Relaxed surfaces of RbRh2F6 (Fd-3m)

Miller indices refer to the conventional cell with roughly a = 10.4 Å. A slab's termination, or an adsorbate's site, needn't be the most stable one. Unless it was free, the lattice is the bulk crystal's, which may come from another functional.

A (111) slab (48 F, 8 Rb and 16 Rh atoms, net moment 3.9 μB), relaxed in PBEsol:
72
Lattice="7.387 0 0 0 12.7946 0 0 0 27.9629" pbc="T T F"
F 1.847 3.831 7.871
Rb 1.847 8.289 8.385
Rb 5.54 4.407 8.644
Rh 1.847 2.147 8.773
F 5.54 9.218 9.048
F 3.905 6.548 9.075
F 7.176 6.548 9.075
F 0.543 0.561 9.179
F 3.151 0.561 9.179
F 4.045 10.903 10.457
F 7.035 10.903 10.457
F 5.54 0.716 10.638
F 0.365 4.389 10.589
F 3.328 4.389 10.589
F 1.847 7.147 10.782
Rh 5.54 9.632 10.904
Rh 0 0.012 10.999
Rh 3.693 0.012 10.999
Rh 1.847 3.122 11.017
Rh 0.014 6.368 10.998
Rh 3.68 6.368 10.998
F 5.54 5.614 11.307
F 4.078 8.331 11.367
F 7.002 8.331 11.367
F 1.847 12.131 11.429
F 0.399 1.886 11.644
F 3.295 1.886 11.644
Rb 1.847 9.564 12.864
F 5.54 9.879 12.947
F 0.285 6.263 12.996
F 3.409 6.263 12.996
F 4.021 12.38 12.96
F 7.06 12.38 12.96
Rb 5.54 3.194 13.117
F 1.847 3.71 13.092
Rh 1.847 5.463 13.997
Rh 5.54 11.596 13.965
Rb 1.847 1.071 14.846
F 5.54 0.555 14.871
F 0.327 4.679 15.002
F 3.366 4.679 15.002
F 1.847 7.18 15.016
F 3.978 10.797 14.967
F 7.102 10.797 14.967
Rb 5.54 7.495 15.099
F 4.092 2.379 16.319
F 6.988 2.379 16.319
F 5.54 4.929 16.534
F 0.385 8.728 16.596
F 3.309 8.728 16.596
F 1.847 11.445 16.656
Rh 5.54 1.143 16.946
Rh 0 4.253 16.964
Rh 3.694 4.253 16.964
Rh 3.707 10.691 16.965
Rh 7.373 10.691 16.965
Rh 1.847 7.427 17.059
F 5.54 9.913 17.181
F 1.847 3.549 17.324
F 4.059 12.671 17.374
F 7.022 12.671 17.374
F 0.352 6.157 17.505
F 3.342 6.157 17.505
F 4.236 3.704 18.784
F 6.844 3.704 18.784
F 1.847 7.841 18.915
F 0.211 10.511 18.888
F 3.482 10.511 18.888
Rh 5.54 2.118 19.19
Rb 1.847 12.653 19.319
Rb 5.54 8.771 19.578
F 5.54 0.434 20.091

A (111) slab (24 F, 4 Rb and 8 Rh atoms, net moment 4.1 μB), relaxed in PBEsol with the first 14 atoms held:
36
Lattice="7.387 0 0 -3.6935 6.3973 0 0 0 26.455" pbc="T T F"
Rh 5.54 1.066 11.45
Rb 1.847 3.199 12.204
F 4.024 0.191 12.474
F 7.057 0.191 12.474
F 5.54 2.817 12.474
F 1.847 0.685 13.981
F -0.33 4.456 13.981
F 4.024 4.456 13.981
Rh 0 0 14.466
Rh 3.693 0 14.466
Rh -1.847 3.199 14.466
F -0.33 1.942 14.95
F 4.024 1.942 14.95
F 1.847 5.712 14.95
F 4.067 0.216 7.732
F 7.013 0.216 7.732
F 5.54 2.767 7.732
Rh -0.017 2.123 8.249
Rh 3.71 2.123 8.249
Rh 1.847 5.35 8.249
F 1.847 1.503 8.744
F 0.378 4.047 8.744
F 3.315 4.047 8.744
Rb -1.847 5.331 9.758
F -0.392 1.906 10.435
F 4.085 1.906 10.435
F 1.847 5.783 10.435
F -1.847 3.564 16.424
F -3.377 6.214 16.424
F -0.317 6.214 16.424
Rb 1.847 3.199 17.2
Rh -1.847 5.331 17.402
Rb 5.54 1.066 17.825
F 1.847 0.606 18.39
F -0.399 4.495 18.39
F 4.092 4.495 18.39
